Relaxed point defects in Be2GaCuTe4 (I-4)

Each is one defect in a periodic cell, named by the atoms that it adds and removes. Nearby atoms may have rearranged, and its site needn't be the most stable one. Unless it was free, the lattice is the bulk crystal's, which may come from another functional.

One interstitial H atom (Be12Cu6Ga6HTe24, charge +1), loosely relaxed in r2SCAN:
49
Lattice="2.9213 -8.7639 -5.8213 2.9213 8.7639 -5.8213 8.7639 -2.9213 5.8213" pbc="T T T"
Be 5.843 -0.005 -11.613
Be 5.826 -2.945 -8.726
Cu 8.781 -0.029 -8.724
Te 7.333 -4.275 -7.313
Te 4.349 -1.597 -7.317
Te 10.195 -1.591 -7.283
Te 7.346 1.556 -7.32
Te 4.342 4.224 -7.33
Ga 5.745 5.878 -5.878
Ga 5.843 -5.888 -5.81
Be 2.933 -2.948 -5.819
Be 8.776 -2.939 -5.797
Ga 5.859 -0.037 -5.833
Ga 11.702 -0.009 -5.802
Te 7.512 4.421 -4.421
Te 7.428 -7.36 -4.316
Te 4.281 -4.373 -4.33
Te 10.113 -4.363 -4.313
Te 7.425 -1.505 -4.315
Te 13.268 -1.503 -4.305
Te 4.227 1.444 -4.34
Te 10.114 1.482 -4.315
Te 4.251 7.326 -4.293
H 6.612 2.833 -4.177
Be 2.945 -5.86 -2.912
Be 8.79 -5.873 -2.914
Cu 5.851 -2.946 -2.92
Cu 11.685 -2.929 -2.901
Be 2.907 -0.037 -2.875
Be 8.761 -0.007 -2.904
Cu 5.788 2.91 -2.907
Be 8.816 5.856 -2.773
Te 10.263 -7.211 -1.492
Te 7.309 -4.516 -1.526
Te 4.419 -1.376 -1.499
Te 10.245 -1.356 -1.49
Te 1.426 1.313 -1.489
Te 7.275 1.325 -1.473
Te 10.283 4.463 -1.464
Be 5.93 -5.893 -0.067
Ga 8.771 -2.949 0.008
Be 5.827 -0.025 0.018
Be 11.659 -0.003 0
Ga 8.761 2.914 0.028
Te 10.357 -4.436 1.495
Te 7.162 -1.48 1.505
Te 10.324 1.401 1.509
Cu 8.776 -5.859 2.906
Cu 8.751 -0.042 2.916

One interstitial H atom (Be12Cu6Ga6HTe24, charge -1), loosely relaxed in r2SCAN:
49
Lattice="2.9213 -8.7639 -5.8213 2.9213 8.7639 -5.8213 8.7639 -2.9213 5.8213" pbc="T T T"
Be 5.851 -2.913 -8.731
Cu 8.715 0.051 -8.644
Te 7.364 -4.251 -7.331
Te 4.371 -1.561 -7.313
Te 10.227 -1.569 -7.326
Te 7.31 1.631 -7.266
Te 4.448 4.37 -7.221
Be 2.93 -8.723 -5.791
Ga 5.85 -5.815 -5.844
Be 2.928 -2.896 -5.833
Be 8.803 -2.906 -5.827
Ga 5.843 0.024 -5.792
Be 2.974 2.986 -5.849
Te 7.355 -7.283 -4.283
Te 10.138 -4.356 -4.345
Te 4.267 -4.334 -4.35
Te 7.488 -1.45 -4.346
Te 13.287 -1.447 -4.301
Te 4.271 1.543 -4.328
Te 10.169 1.532 -4.32
Te 7.502 4.304 -4.278
Te 4.225 7.404 -4.273
Cu 5.919 -2.938 -3.005
Be 2.912 0.043 -2.966
Be 2.909 -5.764 -2.854
Be 8.788 -5.827 -2.923
Cu 11.701 -2.911 -2.92
Be 8.803 0.084 -2.898
Cu 5.903 2.893 -2.88
Be 8.84 5.801 -2.867
Te 4.447 -1.325 -1.688
Te 10.272 -7.173 -1.515
Te 7.303 -4.479 -1.512
Te 10.299 -1.3 -1.514
Te 1.445 1.348 -1.499
Te 7.317 1.327 -1.47
Te 10.317 4.504 -1.453
Ga 8.783 2.892 -0.057
Ga 8.78 -8.747 0.003
Be 5.89 -5.83 0.015
Ga 8.783 -2.873 -0.031
Ga 3.186 -2.668 0.19
Be 5.133 -0.634 0.527
H 4.25 -1.496 1.194
Te 10.342 -4.384 1.46
Te 7.206 -1.468 1.523
Te 10.362 1.439 1.492
Cu 8.836 -5.832 2.946
Cu 8.78 0.009 2.895
